Relaxed point defects in In3GaP4 (P-43m)

Each is one defect in a periodic cell, named by the atoms that it adds and removes. Nearby atoms may have rearranged, and its site needn't be the most stable one. Unless it was free, the lattice is the bulk crystal's, which may come from another functional.

Ca in place of one In atom (CaGa6In17P24, charge -1), relaxed in r2SCAN:
48
Lattice="-5.7917 -5.7917 5.7917 -5.7917 5.7917 5.7917 -5.7917 0 -11.5834" pbc="T T T"
In -8.677 -0.034 -8.666
P -7.223 1.257 -7.072
In -8.697 -2.932 -5.793
In -8.677 2.859 -5.789
Ga -5.83 -0.064 -5.733
P -10.156 -4.527 -4.504
P -10.207 1.391 -4.4
P -4.409 1.363 -4.398
P -7.207 -1.431 -4.348
Ca -11.586 -2.876 -2.886
In -8.686 0.023 -2.864
In -2.895 -0.012 -2.898
In -11.582 2.898 -2.894
In -5.811 -2.893 -2.833
P -4.407 -1.378 -1.366
P -12.958 1.39 -1.391
P -7.147 1.407 -1.376
P -10.204 4.397 -1.366
P -10.132 -1.261 -1.257
In -8.694 -2.871 0.029
Ga -5.779 0.01 0.012
Ga -11.56 0.056 0.049
In -8.688 2.891 -0.001
P -12.952 -1.393 1.376
P -7.161 -1.372 1.408
P -10.201 1.44 1.439
P -4.365 1.377 1.37
P -7.171 4.413 1.367
In -5.763 2.901 2.833
In -11.572 -2.892 2.88
In -5.799 -2.895 2.912
In -14.487 -0.031 2.873
In -8.684 0.017 2.896
P -7.173 -4.431 4.397
P -10.209 -1.371 4.385
P -4.421 -1.394 4.414
P -13.003 1.378 4.422
P -7.166 1.442 4.35
P -4.371 4.364 4.351
Ga -5.811 0.055 5.742
Ga -5.751 5.731 5.735
In -8.676 -2.871 5.761
Ga -11.592 0.009 5.781
In -8.682 2.89 5.79
P -7.232 -1.267 7.05
P -10.222 1.407 7.168
P -7.166 4.396 7.157
In -8.682 0.02 8.651

Ca in place of one In atom (CaGa6In17P24, charge +1), relaxed in r2SCAN:
48
Lattice="-5.7917 -5.7917 5.7917 -5.7917 5.7917 5.7917 -5.7917 0 -11.5834" pbc="T T T"
In -8.66 -0.052 -8.687
P -10.151 4.356 -7.211
P -7.248 1.208 -7.008
In -8.693 -2.93 -5.782
In -8.658 2.891 -5.756
Ga -5.782 -0.094 -5.702
P -10.19 -4.467 -4.455
P -10.194 1.373 -4.388
P -4.405 1.355 -4.388
P -12.938 4.396 -4.435
P -7.2 -1.456 -4.34
Ca -11.907 -2.845 -3.01
In -8.709 -0.04 -2.851
In -2.891 -0.034 -2.902
In -11.58 2.907 -2.89
In -5.809 2.852 -2.901
P -10.246 -1.377 -1.354
P -4.409 -1.391 -1.379
P -12.941 1.377 -1.38
P -7.174 1.361 -1.371
P -10.195 4.383 -1.363
In -8.74 -2.889 -0.014
Ga -17.308 -0.041 -0.035
Ga -11.53 0.018 0.029
Ga -5.792 -0.026 0.004
In -8.678 2.877 -0.002
P -12.946 -1.374 1.406
P -7.196 -1.392 1.368
P -10.191 1.408 1.418
P -4.38 1.352 1.373
P -7.17 4.399 1.37
In -5.755 2.907 2.828
In -5.832 -2.887 2.875
In -14.508 -0.001 2.891
In -8.677 0.001 2.881
In -11.595 2.858 2.948
P -7.171 1.441 4.336
P -7.143 -4.452 4.382
P -10.223 -1.365 4.379
P -4.41 -1.417 4.395
P -12.999 1.366 4.432
In -8.711 -2.973 5.7
Ga -5.727 0.087 5.686
Ga -11.601 0.001 5.791
In -8.666 2.895 5.781
P -7.414 -1.099 6.846
P -10.228 1.423 7.147
In -8.719 0.07 8.7

Ca in place of one In atom (CaGa6In17P24, atomic moments summing to 0.5 μB), loosely relaxed in r2SCAN:
48
Lattice="-5.7917 -5.7917 5.7917 -5.7917 5.7917 5.7917 -5.7917 0 -11.5834" pbc="T T T"
In -8.657 -0.004 -8.695
P -7.171 1.32 -7.148
In -8.702 -2.919 -5.846
Ga -5.855 -0.045 -5.768
In -8.672 2.857 -5.831
P -10.127 -4.572 -4.575
P -7.22 -1.436 -4.384
P -4.435 1.346 -4.395
P -10.212 1.39 -4.435
In -2.899 -0.023 -2.903
In -8.661 0.066 -2.926
In -11.578 2.903 -2.924
In -5.822 -2.882 -2.843
Ca -11.305 -2.849 -2.835
P -4.414 -1.385 -1.376
P -12.961 1.383 -1.424
P -7.158 1.413 -1.373
P -10.223 4.396 -1.377
P -10.006 -1.128 -1.12
Ga -5.781 0.003 -0.004
In -8.706 2.897 -0.004
In -8.669 -2.945 0.069
Ga -11.631 0.092 0.085
P -12.963 -1.412 1.376
P -7.161 -1.375 1.401
P -10.206 1.44 1.443
P -4.375 1.372 1.35
P -7.178 4.401 1.367
In -5.774 2.872 2.829
In -11.558 -2.887 2.896
In -5.774 -2.919 2.894
In -14.497 -0.049 2.875
In -8.693 0.004 2.897
P -4.378 4.348 4.327
P -7.175 -4.431 4.377
P -10.191 -1.386 4.406
P -4.413 -1.377 4.378
P -13 1.363 4.404
P -7.176 1.416 4.358
Ga -5.826 0.022 5.742
Ga -5.787 5.706 5.695
In -8.643 -2.884 5.784
Ga -11.592 -0.012 5.779
In -8.693 2.879 5.779
P -7.147 -1.352 7.115
P -7.174 4.39 7.137
P -10.207 1.376 7.154
In -8.665 -0.025 8.627

Mg in place of one In atom (Ga6In17MgP24, charge +1), loosely relaxed in r2SCAN:
48
Lattice="-5.7917 -5.7917 5.7917 -5.7917 5.7917 5.7917 -5.7917 0 -11.5834" pbc="T T T"
P -7.269 1.367 -7.072
P -10.259 4.407 -7.086
Ga -11.422 -0.124 -5.896
In -8.754 -2.83 -5.829
Ga -5.915 -0.001 -5.73
In -8.758 2.863 -5.699
P -12.365 -1.997 -4.682
P -10.854 -3.769 -4.642
P -10.244 1.318 -4.366
P -4.479 1.387 -4.42
P -7.224 -1.435 -4.348
In -2.99 -0.073 -3.001
In -11.627 2.9 -2.943
In -5.802 -2.89 -2.839
In -8.71 -0.02 -2.847
In -14.565 0.055 -2.691
Mg -11.623 -2.842 -2.412
P -4.398 -1.397 -1.361
P -7.174 1.389 -1.399
P -10.305 4.407 -1.351
P -12.947 1.403 -1.322
P -10.171 -1.304 -1.242
Ga -5.765 0.034 -0.006
In -8.698 2.871 -0.018
In -8.708 -2.855 0.088
Ga -11.535 0.055 0.094
P -1.363 -1.34 1.329
P -4.376 1.449 1.337
P -7.118 -1.368 1.382
P -13.02 -1.329 1.402
P -7.179 4.368 1.365
P -10.182 1.433 1.46
In -5.733 -2.923 2.83
In -2.823 0.1 2.801
In -11.59 -2.872 2.917
In -8.629 0.011 2.892
In -5.786 2.88 2.898
In -14.33 -0.146 3.192
P -7.253 -4.443 4.169
P -4.288 -1.364 4.204
P -10.156 -1.367 4.39
P -7.103 1.322 4.439
P -12.936 1.429 4.529
Ga -5.943 -5.657 5.687
In -8.632 -2.951 5.66
Ga -11.545 -0.057 5.819
In -8.618 2.885 5.76
P -10.09 1.312 7.142

Zn in place of one Ga atom (Ga5In18P24Zn, charge -1), relaxed in r2SCAN:
48
Lattice="-5.7917 -5.7917 5.7917 -5.7917 5.7917 5.7917 -5.7917 0 -11.5834" pbc="T T T"
P -7.173 1.384 -7.187
In -8.705 -2.906 -5.77
Ga -5.791 0.004 -5.805
In -8.698 2.899 -5.826
P -10.205 -4.408 -4.409
P -7.172 -1.377 -4.412
P -10.201 1.393 -4.407
P -4.41 1.39 -4.414
In -11.562 -2.901 -2.91
In -5.791 -2.884 -2.891
In -8.692 0.005 -2.903
In -2.882 0.029 -2.888
In -11.617 2.901 -2.904
P -10.206 -1.371 -1.38
P -4.397 -1.381 -1.385
P -12.977 1.384 -1.379
P -7.175 1.391 -1.39
P -10.2 4.405 -1.393
In -8.689 -2.886 -0.003
Ga -11.596 0.006 0.006
Ga -5.784 0.006 -0.007
Zn -0.005 -0.004 0.004
In -8.689 2.903 -0.002
P -12.982 -1.382 1.383
P -7.174 -1.372 1.378
P -10.202 1.392 1.388
P -4.401 1.385 1.376
P -7.177 4.405 1.39
In -11.586 -2.883 2.887
In -5.813 -2.9 2.907
In -14.495 0.029 2.884
In -8.684 0.006 2.9
In -2.886 -0.028 2.88
In -5.759 2.903 2.902
P -7.173 -4.404 4.404
P -10.205 -1.376 4.41
P -4.408 -1.381 4.408
P -12.966 1.389 4.411
P -7.174 1.393 4.405
P -4.414 4.411 4.413
In -8.673 -2.905 5.767
Ga -11.585 0.006 5.804
Ga -5.792 -0.001 5.791
In -8.679 2.899 5.821
P -7.174 -1.382 7.174
P -10.202 1.384 7.187
P -7.173 4.408 7.171
In -8.699 -0.03 8.7

Zn in place of one Ga atom (Ga5In18P24Zn, charge +1), relaxed in r2SCAN:
48
Lattice="-5.7917 -5.7917 5.7917 -5.7917 5.7917 5.7917 -5.7917 0 -11.5834" pbc="T T T"
P -7.226 1.368 -7.193
P -10.252 -1.434 -7.115
In -8.611 -2.967 -5.884
Ga -5.797 -0.013 -5.824
Ga -11.561 -0.004 -5.747
In -8.62 2.984 -5.729
P -9.995 -4.922 -4.927
P -7.172 -1.422 -4.451
P -4.427 1.366 -4.453
P -10.15 1.407 -4.441
In -8.639 0.007 -2.953
In -11.515 2.951 -2.959
In -2.978 0.012 -2.897
In -5.716 2.855 -2.868
In -11.709 -2.834 -2.821
In -14.446 0.084 -2.802
P -10.12 -1.416 -1.446
P -4.434 -1.399 -1.375
P -12.795 1.413 -1.436
P -7.169 1.388 -1.396
P -10.167 4.453 -1.426
P -15.823 -0.804 -0.79
In -8.667 -2.925 -0.004
Ga -11.502 -0.011 -0.027
Ga -5.828 -0.012 -0.007
Zn -0.553 0.002 0.007
In -8.696 2.908 -0.04
P -12.795 -1.416 1.4
P -7.181 -1.393 1.389
P -10.153 1.389 1.374
P -4.412 1.379 1.402
P -7.216 4.451 1.39
P -1.537 -1.448 1.479
In -14.387 -0.061 2.819
In -6.027 2.74 2.758
In -5.834 -2.916 2.918
In -8.678 -0.008 2.904
In -11.572 2.888 2.872
In -2.994 -0.051 2.959
P -7.345 -4.327 4.354
P -10.22 -1.349 4.423
P -12.971 1.387 4.37
P -7.203 1.388 4.496
In -8.751 -2.852 5.797
Ga -11.61 0.009 5.777
In -8.784 2.872 5.859
P -7.216 -1.372 7.195
P -10.248 1.334 7.222

Cd in place of one Ga atom (CdGa5In18P24, charge -1), relaxed in r2SCAN:
48
Lattice="-5.7917 -5.7917 5.7917 -5.7917 5.7917 5.7917 -5.7917 0 -11.5834" pbc="T T T"
P -7.166 1.362 -7.198
In -8.683 -2.875 -5.768
Ga -5.788 -0.002 -5.816
In -8.674 2.86 -5.818
P -7.159 -1.362 -4.408
P -10.21 1.383 -4.407
P -4.43 1.395 -4.436
P -10.121 -4.319 -4.313
In -11.571 -2.87 -2.876
In -5.801 -2.89 -2.89
In -8.703 -0.001 -2.903
In -2.923 0.019 -2.924
In -11.621 2.86 -2.871
P -4.404 -1.392 -1.392
P -10.215 -1.349 -1.356
P -12.992 1.363 -1.353
P -7.184 1.388 -1.399
P -10.202 4.39 -1.392
In -8.698 -2.88 -0.003
Ga -11.609 0.005 0.032
Ga -5.792 0.001 -0.033
Cd -0.015 -0.004 -0.002
In -8.697 2.886 -0.001
P -4.403 1.36 1.348
P -12.991 -1.393 1.393
P -7.183 -1.353 1.356
P -10.211 1.388 1.398
P -7.194 4.39 1.391
In -11.593 -2.89 2.888
In -5.822 -2.871 2.873
In -14.474 0.019 2.92
In -8.692 0 2.902
In -2.922 -0.031 2.9
In -5.772 2.859 2.867
P -7.277 -4.317 4.309
P -4.334 4.303 4.323
P -10.238 -1.359 4.407
P -4.429 -1.389 4.419
P -12.965 1.394 4.432
P -7.182 1.383 4.405
In -8.714 -2.873 5.765
Ga -11.61 0 5.815
Ga -5.8 -0.008 5.791
In -8.72 2.858 5.814
P -7.173 -1.389 7.162
P -10.227 1.361 7.196
P -7.273 4.302 7.261
In -8.68 -0.032 8.681

Cd in place of one Ga atom (CdGa5In18P24, charge +1), loosely relaxed in r2SCAN:
48
Lattice="-5.7917 -5.7917 5.7917 -5.7917 5.7917 5.7917 -5.7917 0 -11.5834" pbc="T T T"
P -7.218 1.409 -7.226
P -10.291 -1.447 -7.066
In -8.536 -2.896 -5.888
Ga -5.798 0.026 -5.86
Ga -11.607 -0.021 -5.706
In -8.6 3.017 -5.729
P -9.882 -4.779 -4.781
P -10.136 1.406 -4.468
P -4.415 1.381 -4.493
P -7.12 -1.38 -4.45
P -13.008 -1.399 -4.33
In -11.557 -3.098 -3.086
In -8.65 -0.01 -2.955
In -3.003 0.015 -2.927
In -5.702 2.826 -2.874
In -11.463 2.913 -2.936
In -14.422 0.086 -2.745
P -10.159 -1.493 -1.546
P -4.421 -1.412 -1.388
P -12.76 1.408 -1.404
P -7.177 1.385 -1.41
P -10.147 4.469 -1.436
P -15.782 -0.683 -0.658
Ga -11.486 -0.079 -0.062
In -8.673 -2.878 -0.032
Ga -5.826 -0.013 -0.039
Cd -0.76 -0.006 0.018
In -8.699 2.909 -0.046
P -10.143 1.351 1.338
P -12.771 -1.425 1.417
P -7.177 -1.365 1.366
P -4.399 1.357 1.372
P -7.223 4.441 1.398
P -1.66 -1.579 1.659
In -6.071 2.654 2.692
In -11.543 2.868 2.837
In -5.811 -2.884 2.875
In -14.295 -0.058 2.885
In -8.685 -0.017 2.91
In -3.05 -0.03 3.045
P -7.469 -4.168 4.239
P -10.272 -1.318 4.415
P -12.936 1.425 4.403
P -7.213 1.38 4.504
In -8.798 -2.761 5.815
Ga -11.625 0.021 5.801
In -8.814 2.838 5.867
P -10.246 1.295 7.254

Cd in place of one Ga atom (CdGa5In18P24, charge +3), loosely relaxed in r2SCAN:
48
Lattice="-5.7917 -5.7917 5.7917 -5.7917 5.7917 5.7917 -5.7917 0 -11.5834" pbc="T T T"
P -7.389 -1.57 -9.979
P -7.211 1.34 -7.211
In -8.6 -2.882 -5.961
Ga -11.582 0.006 -5.756
Ga -5.808 -0.016 -5.795
In -8.582 2.834 -5.66
P -4.445 1.37 -4.465
P -7.197 -1.418 -4.446
P -10.181 1.372 -4.414
In -8.643 0.011 -2.934
In -3.014 0.006 -2.922
In -14.414 0.175 -2.941
In -11.484 2.905 -2.906
In -11.832 -2.618 -2.619
P -10.111 -1.356 -1.367
P -4.449 -1.386 -1.39
P -12.783 1.389 -1.411
P -7.173 1.408 -1.412
P -10.191 4.422 -1.374
P -15.529 -0.804 -0.814
In -8.675 -2.928 0.019
Ga -11.493 0.017 0.034
Ga -5.85 -0.009 -0.047
Cd -0.627 -0.021 0.008
In -8.682 2.885 -0.007
P -15.465 0.666 0.7
P -12.792 -1.43 1.409
P -7.206 -1.352 1.356
P -4.41 1.35 1.354
P -10.164 1.408 1.413
P -7.214 4.458 1.394
In -6.063 2.659 2.671
In -5.835 -2.844 2.85
In -11.486 -2.921 2.945
In -8.685 -0.007 2.914
In -11.592 2.894 2.871
In -14.374 -0.158 2.95
In -3.038 -0.043 2.959
P -7.388 -4.224 4.24
P -10.229 -1.321 4.435
P -12.986 1.396 4.375
P -4.5 -1.42 4.463
P -7.199 1.393 4.486
In -8.785 -2.843 5.783
Ga -11.628 0.014 5.781
In -8.806 2.87 5.803
P -7.222 -1.373 7.169
P -10.278 1.376 7.189

Cd in place of one Ga atom (CdGa5In18P24, charge +2, atomic moments summing to 0.5 μB), loosely relaxed in r2SCAN:
48
Lattice="-5.7917 -5.7917 5.7917 -5.7917 5.7917 5.7917 -5.7917 0 -11.5834" pbc="T T T"
P -7.231 1.41 -7.222
P -10.297 -1.45 -7.071
In -8.521 -2.862 -5.881
Ga -5.8 0.027 -5.857
Ga -11.625 -0.033 -5.715
In -8.621 2.953 -5.687
P -9.88 -4.69 -4.717
P -4.417 1.387 -4.502
P -7.114 -1.363 -4.443
P -10.171 1.389 -4.449
P -13.035 -1.397 -4.326
In -11.579 -3.081 -3.075
In -8.652 -0.017 -2.948
In -3.012 0.001 -2.946
In -5.73 2.822 -2.904
In -11.468 2.92 -2.927
In -14.436 0.109 -2.729
P -10.167 -1.499 -1.548
P -4.42 -1.42 -1.396
P -12.767 1.42 -1.395
P -7.185 1.389 -1.421
P -10.156 4.476 -1.438
P -15.731 -0.565 -0.506
Ga -11.479 -0.073 -0.087
Ga -5.831 -0.021 -0.067
In -8.709 2.904 -0.058
In -8.674 -2.877 -0.035
Cd -0.813 -0.056 -0.002
P -10.15 1.348 1.329
P -4.405 1.339 1.347
P -12.801 -1.386 1.394
P -7.183 -1.356 1.35
P -7.229 4.429 1.386
P -1.674 -1.603 1.662
In -6.104 2.606 2.646
In -5.808 -2.862 2.849
In -11.544 2.862 2.829
In -14.297 -0.034 2.923
In -8.69 -0.02 2.902
In -3.067 -0.023 3.037
P -7.438 -4.188 4.216
P -10.271 -1.336 4.393
P -12.917 1.426 4.418
P -7.22 1.372 4.497
In -8.798 -2.78 5.811
Ga -11.624 -0.003 5.802
In -8.828 2.817 5.86
P -10.26 1.281 7.258

Pd in place of one In atom (Ga6In17P24Pd, charge -1), relaxed in r2SCAN:
48
Lattice="-5.7917 -5.7917 5.7917 -5.7917 5.7917 5.7917 -5.7917 0 -11.5834" pbc="T T T"
In -8.539 0.048 -8.676
P -6.932 1.423 -7.213
In -8.829 -2.926 -5.755
In -8.542 2.866 -5.828
Ga -5.84 -0.05 -5.732
P -10.438 -4.367 -4.366
P -12.697 -1.411 -4.377
P -7.272 -1.419 -4.369
P -10.155 1.42 -4.442
P -4.444 1.375 -4.37
Pd -11.586 -2.892 -2.897
In -5.846 -2.898 -2.871
In -14.345 -0.052 -2.944
In -2.894 0.008 -2.896
In -11.58 2.888 -2.896
In -5.816 2.905 -2.852
In -8.819 -0.054 -2.848
P -15.891 -1.419 -1.421
P -10.47 -1.415 -1.416
P -4.418 -1.385 -1.389
P -7.211 1.348 -1.371
P -13.007 1.421 -1.348
P -10.218 4.385 -1.339
In -8.829 -2.864 -0.048
Ga -11.62 0.044 0.046
Ga -5.774 0.007 0.012
In -8.682 2.884 0.019
P -7.204 -1.396 1.348
P -12.996 -1.335 1.45
P -10.21 1.405 1.424
P -4.33 1.39 1.373
P -7.163 4.404 1.389
In -5.76 -2.888 2.853
In -14.622 0.048 2.884
In -8.684 -0.006 2.896
In -5.731 2.895 2.869
P -4.373 -1.335 4.346
P -7.133 -4.418 4.37
P -10.167 -1.393 4.445
P -13.038 1.39 4.418
P -7.158 1.407 4.368
Ga -5.753 0.045 5.747
In -8.541 -2.865 5.836
Ga -11.598 0.007 5.782
In -8.69 2.885 5.77
P -7.152 4.383 7.132
P -10.161 1.35 7.161
Ga -11.529 -0.05 11.526

Pd in place of one In atom (Ga6In17P24Pd, charge +1), loosely relaxed in r2SCAN:
48
Lattice="-5.7917 -5.7917 5.7917 -5.7917 5.7917 5.7917 -5.7917 0 -11.5834" pbc="T T T"
In -8.551 0.129 -8.728
P -10.111 -1.321 -7.257
P -7.024 1.594 -7.189
P -10.172 4.389 -7.174
In -8.684 -2.884 -5.865
Ga -11.507 -0.045 -5.812
Ga -5.772 0.055 -5.757
In -8.68 2.914 -5.737
P -10.36 -4.253 -4.461
P -12.754 -1.578 -4.371
P -7.21 -1.373 -4.433
P -10.197 1.364 -4.396
P -12.931 4.437 -4.435
P -4.432 1.406 -4.344
Pd -11.496 -2.934 -2.893
In -5.806 -2.889 -2.9
In -14.371 -0.12 -2.908
In -8.789 -0.108 -2.878
In -2.901 -0.024 -2.903
In -11.583 2.91 -2.9
In -5.857 2.901 -2.845
P -10.427 -1.516 -1.359
P -4.405 -1.4 -1.377
P -7.247 1.32 -1.383
P -12.958 1.361 -1.396
P -10.233 4.441 -1.368
In -8.724 -2.904 0.04
Ga -5.792 -0.01 -0.005
In -8.704 2.895 -0.008
Ga -11.651 -0.009 0.065
P -7.177 -1.381 1.38
P -10.209 1.374 1.384
P -4.392 1.397 1.362
P -7.178 4.385 1.384
P -13.053 -1.322 1.475
In -5.725 -2.892 2.847
In -8.686 0 2.905
In -14.61 0.129 2.923
In -5.784 2.872 2.899
P -7.156 -4.393 4.334
P -10.196 -1.387 4.424
P -7.158 1.347 4.444
P -12.99 1.412 4.426
Ga -5.805 -5.772 5.708
In -8.645 -2.921 5.761
Ga -11.587 -0.006 5.798
In -8.677 2.888 5.804
P -10.127 1.315 7.184

Pd in place of one In atom (Ga6In17P24Pd, charge +3), relaxed in r2SCAN:
48
Lattice="-5.7917 -5.7917 5.7917 -5.7917 5.7917 5.7917 -5.7917 0 -11.5834" pbc="T T T"
P -7.043 1.507 -7.272
In -8.702 -2.852 -5.804
Ga -11.507 0.003 -5.802
Ga -5.723 0.02 -5.799
In -8.667 2.939 -5.78
P -7.166 -1.365 -4.443
P -10.176 1.384 -4.411
P -4.422 1.413 -4.391
P -10.348 -4.272 -4.301
P -12.799 -1.507 -4.309
Pd -11.586 -2.887 -2.885
In -14.469 -0.026 -2.865
In -8.687 -0.024 -2.925
In -2.897 -0.005 -2.9
In -11.58 2.905 -2.897
In -5.814 2.894 -2.858
P -10.364 -1.499 -1.476
P -4.404 -1.385 -1.393
P -7.205 1.347 -1.376
P -12.985 1.39 -1.378
P -10.197 4.4 -1.374
P -15.999 -1.361 -1.343
In -8.684 -2.938 -0.008
Ga -11.653 0.007 0.01
Ga -5.792 -0.013 -0.01
Ga -0.071 0.021 0.004
In -8.669 2.883 0.021
P -12.991 -1.35 1.422
P -7.184 -1.392 1.353
P -10.191 1.344 1.359
P -4.429 1.388 1.392
P -7.171 4.407 1.397
In -2.852 0.037 2.84
In -5.761 -2.906 2.851
In -8.682 -0.031 2.895
In -11.564 2.894 2.866
In -5.803 2.897 2.923
In -14.519 0.044 2.954
P -7.161 -4.378 4.388
P -10.186 -1.388 4.435
P -4.385 -1.358 4.373
P -7.169 1.342 4.432
P -12.939 1.391 4.402
In -8.689 -2.938 5.796
Ga -11.58 -0.014 5.802
In -8.697 2.878 5.766
P -10.16 1.342 7.163
P -7.175 4.398 7.166

Pd in place of one In atom (Ga6In17P24Pd, charge -3), loosely relaxed in r2SCAN:
48
Lattice="-5.7917 -5.7917 5.7917 -5.7917 5.7917 5.7917 -5.7917 0 -11.5834" pbc="T T T"
In -8.613 0.022 -8.607
P -7.023 1.478 -7.303
P -10.185 -1.396 -7.165
In -8.605 2.797 -5.861
Ga -5.877 0.018 -5.841
In -8.75 -2.995 -5.742
Ga -11.625 -0.057 -5.744
P -7.213 -1.404 -4.41
P -10.185 1.369 -4.421
P -4.408 1.369 -4.431
P -12.95 4.409 -4.412
P -10.33 -4.319 -4.303
P -12.821 -1.502 -4.313
In -14.386 -0.068 -2.967
Pd -11.566 -2.896 -2.908
In -5.819 -2.894 -2.903
In -2.887 0.015 -2.905
In -11.573 2.868 -2.905
In -8.759 -0.069 -2.845
P -10.324 -1.497 -1.493
P -15.932 -1.406 -1.403
P -4.407 -1.385 -1.389
P -12.96 1.37 -1.388
P -7.166 1.377 -1.398
P -10.2 4.41 -1.396
In -8.755 -2.84 -0.067
Ga -11.521 -0.055 -0.061
Ga -17.273 0.011 0.03
Ga -5.775 0.019 0.016
In -8.686 2.898 -0.022
P -12.963 -1.397 1.356
P -7.172 -1.391 1.377
P -10.197 1.395 1.382
P -4.351 1.378 1.386
P -7.16 4.405 1.375
In -14.535 0.023 2.799
In -11.578 -2.895 2.869
In -5.778 -2.894 2.908
In -8.678 0.015 2.888
In -5.747 2.894 2.888
P -7.155 -4.427 4.413
P -10.185 -1.39 4.402
P -13.002 1.378 4.39
P -7.158 1.393 4.396
In -8.599 -2.841 5.838
Ga -11.582 0.019 5.764
In -8.671 2.898 5.795
P -10.189 1.379 7.174

Pd in place of one In atom (Ga6In17P24Pd, charge -2, atomic moments summing to 0.6 μB), loosely relaxed in r2SCAN:
48
Lattice="-5.7917 -5.7917 5.7917 -5.7917 5.7917 5.7917 -5.7917 0 -11.5834" pbc="T T T"
In -8.573 0.038 -8.647
P -6.99 1.448 -7.244
Ga -5.875 -0.016 -5.771
In -8.576 2.84 -5.837
In -8.795 -2.952 -5.749
P -12.766 -1.444 -4.353
P -7.254 -1.411 -4.374
P -10.175 1.403 -4.429
P -4.435 1.372 -4.392
P -10.379 -4.346 -4.339
In -14.364 -0.053 -2.955
Pd -11.581 -2.893 -2.899
In -5.841 -2.894 -2.875
In -2.895 0.015 -2.896
In -11.581 2.883 -2.895
In -5.807 2.904 -2.879
In -8.8 -0.054 -2.838
P -15.908 -1.411 -1.416
P -10.399 -1.446 -1.439
P -4.417 -1.381 -1.384
P -12.987 1.401 -1.361
P -7.196 1.368 -1.378
P -10.22 4.403 -1.354
In -8.801 -2.848 -0.047
Ga -17.288 -0.018 -0.019
Ga -11.576 0.001 0.006
Ga -5.779 0.017 0.016
In -8.692 2.895 0.007
P -12.985 -1.36 1.415
P -7.192 -1.39 1.366
P -10.21 1.406 1.414
P -4.34 1.387 1.378
P -7.165 4.409 1.386
In -5.77 -2.886 2.881
In -14.588 0.038 2.854
In -8.685 0.007 2.897
In -5.737 2.898 2.874
P -7.143 -4.42 4.391
P -10.18 -1.389 4.428
P -4.385 -1.357 4.379
P -13.029 1.387 4.415
P -7.158 1.407 4.378
In -8.568 -2.85 5.836
Ga -11.592 0.016 5.778
Ga -5.796 0.004 5.788
In -8.681 2.895 5.783
P -7.151 4.4 7.146
P -10.176 1.37 7.17

Pd in place of one In atom (Ga6In17P24Pd, atomic moments summing to 0.6 μB), loosely relaxed in r2SCAN:
48
Lattice="-5.7917 -5.7917 5.7917 -5.7917 5.7917 5.7917 -5.7917 0 -11.5834" pbc="T T T"
In -8.569 0.064 -8.716
P -6.979 1.507 -7.283
In -8.778 -2.902 -5.793
Ga -11.521 -0.008 -5.794
Ga -5.816 0.017 -5.784
In -8.588 2.89 -5.823
P -10.402 -4.379 -4.421
P -7.247 -1.377 -4.411
P -10.16 1.408 -4.428
P -4.449 1.392 -4.375
P -12.729 -1.5 -4.318
Pd -11.381 -2.893 -2.892
In -5.838 -2.875 -2.885
In -14.371 -0.072 -2.916
In -8.785 -0.043 -2.862
In -2.909 0.001 -2.905
In -11.588 2.897 -2.903
In -5.827 2.903 -2.847
P -15.935 -1.423 -1.417
P -10.435 -1.392 -1.369
P -4.417 -1.386 -1.385
P -12.996 1.407 -1.362
P -7.22 1.35 -1.365
P -10.229 4.401 -1.355
In -8.781 -2.877 -0.013
Ga -5.788 -0.004 0.005
In -8.698 2.893 0.017
Ga -11.633 0.059 0.073
P -7.198 -1.388 1.365
P -13.005 -1.34 1.447
P -10.21 1.408 1.429
P -4.372 1.385 1.366
P -7.175 4.396 1.395
In -5.757 -2.895 2.855
In -8.692 -0.009 2.91
In -14.601 0.051 2.899
In -5.766 2.868 2.885
P -4.363 -1.335 4.345
P -7.152 -4.413 4.362
P -10.176 -1.398 4.449
P -13.021 1.4 4.415
P -7.159 1.359 4.417
Ga -5.779 5.739 5.712
In -8.582 -2.897 5.827
Ga -11.597 -0.001 5.793
In -8.697 2.874 5.776
P -7.164 4.389 7.131
P -10.156 1.335 7.174

Pd in place of one In atom (Ga6In17P24Pd, charge +2, atomic moments summing to 0.6 μB), relaxed in r2SCAN:
48
Lattice="-5.7917 -5.7917 5.7917 -5.7917 5.7917 5.7917 -5.7917 0 -11.5834" pbc="T T T"
In -8.599 0.087 -8.744
P -7.036 1.558 -7.235
In -8.69 -2.863 -5.839
Ga -11.505 -0.02 -5.812
Ga -5.747 0.042 -5.781
In -8.678 2.931 -5.764
P -10.352 -4.26 -4.391
P -12.782 -1.537 -4.352
P -7.188 -1.364 -4.44
P -10.186 1.377 -4.406
P -4.43 1.416 -4.368
Pd -11.544 -2.901 -2.896
In -5.791 -2.888 -2.912
In -14.422 -0.069 -2.893
In -8.737 -0.062 -2.903
In -2.899 -0.01 -2.905
In -11.582 2.911 -2.902
In -5.842 2.903 -2.853
P -10.399 -1.504 -1.416
P -15.983 -1.379 -1.371
P -4.406 -1.387 -1.389
P -7.229 1.338 -1.381
P -12.974 1.379 -1.392
P -10.216 4.425 -1.374
In -8.703 -2.918 0.017
Ga -11.655 0.006 0.035
Ga -5.793 -0.008 -0.011
In -8.691 2.893 0.004
P -7.183 -1.38 1.364
P -13.024 -1.334 1.443
P -10.205 1.365 1.369
P -4.412 1.397 1.37
P -7.176 4.399 1.387
In -5.74 -2.893 2.841
In -8.689 -0.009 2.896
In -14.565 0.09 2.934
In -5.796 2.885 2.905
P -4.35 -1.337 4.343
P -7.157 -4.38 4.354
P -10.193 -1.383 4.426
P -7.164 1.346 4.434
P -12.968 1.406 4.411
Ga -5.836 -5.771 5.743
In -8.67 -2.928 5.768
Ga -11.586 -0.006 5.796
In -8.686 2.887 5.779
P -10.143 1.332 7.167
P -7.157 4.42 7.152
